Relaxed structures: P63/mmc WSe2(0001) on R-3m Sb2Te3(0001)

7 cells of WSe2(0001) on 4 of Sb2Te3(0001), with [1-540] along [1-210]; the film is strained by −1.9% and −1.9% in the plane and +1.3% along its normal. The learned potential PET-MAD placed the film on the substrate, for up to three pairs of terminations. DFT then relaxed up to 6 Å on each side of the interface, with the rest of the substrate held and the rest of the film rigid, and the same atoms of each slab alone.

The strained slab of P63/mmc WSe2(0001) alone (56 Se and 28 W atoms), relaxed in r2SCAN+rVV10:
84
Lattice="8.5641 0 0 -4.2821 7.4168 0 0 0 38.4" pbc="T T F"
Se 5.058 0.642 7.523
Se -0.448 1.702 7.523
Se 2.611 2.761 7.523
Se 5.67 3.821 7.523
Se 0.164 4.88 7.523
Se 3.223 5.94 7.523
Se -2.283 7 7.523
W 6.892 0.289 9.21
W 1.386 1.349 9.21
W 4.445 2.408 9.21
W -1.061 3.468 9.21
W 1.998 4.527 9.21
W 5.057 5.587 9.21
W -0.449 6.646 9.21
Se 5.058 0.642 10.899
Se -0.448 1.702 10.899
Se 2.611 2.761 10.899
Se 5.67 3.821 10.899
Se 0.164 4.88 10.899
Se 3.223 5.94 10.899
Se -2.283 6.999 10.899
Se 6.891 0.285 14.197
Se 1.385 1.345 14.197
Se 4.444 2.404 14.197
Se -1.062 3.464 14.197
Se 1.997 4.523 14.197
Se 5.055 5.583 14.197
Se -0.45 6.642 14.197
W 5.055 0.638 15.885
W -0.45 1.698 15.885
W 2.609 2.757 15.885
W 5.667 3.817 15.885
W 0.162 4.876 15.885
W 3.22 5.936 15.885
W -2.285 6.995 15.885
Se 6.891 0.285 17.573
Se 1.385 1.345 17.573
Se 4.444 2.404 17.573
Se -1.062 3.464 17.573
Se 1.997 4.523 17.573
Se 5.055 5.583 17.573
Se -0.45 6.642 17.573
Se 5.055 0.638 20.824
Se -0.45 1.698 20.824
Se 2.609 2.757 20.824
Se 5.667 3.817 20.824
Se 0.162 4.876 20.824
Se 3.22 5.936 20.824
Se -2.285 6.995 20.824
W 6.891 0.285 22.512
W 1.385 1.345 22.512
W 4.444 2.404 22.512
W -1.062 3.464 22.512
W 1.997 4.523 22.512
W 5.055 5.583 22.512
W -0.45 6.642 22.512
Se 5.055 0.638 24.2
Se -0.45 1.698 24.2
Se 2.609 2.757 24.2
Se 5.667 3.817 24.2
Se 0.162 4.876 24.2
Se 3.22 5.936 24.2
Se -2.285 6.995 24.2
Se 6.89 0.273 27.517
Se 1.384 1.332 27.517
Se 4.443 2.392 27.517
Se -1.062 3.451 27.517
Se 1.996 4.511 27.517
Se 5.055 5.57 27.517
Se -0.451 6.63 27.517
W 5.054 0.627 29.201
W -0.451 1.687 29.201
W 2.607 2.746 29.201
W 5.666 3.806 29.201
W 0.16 4.865 29.201
W 3.219 5.925 29.201
W -2.287 6.984 29.201
Se 6.893 0.274 30.889
Se 1.387 1.333 30.889
Se 4.446 2.393 30.889
Se -1.06 3.453 30.889
Se 1.999 4.512 30.889
Se 5.058 5.572 30.889
Se -0.448 6.631 30.889
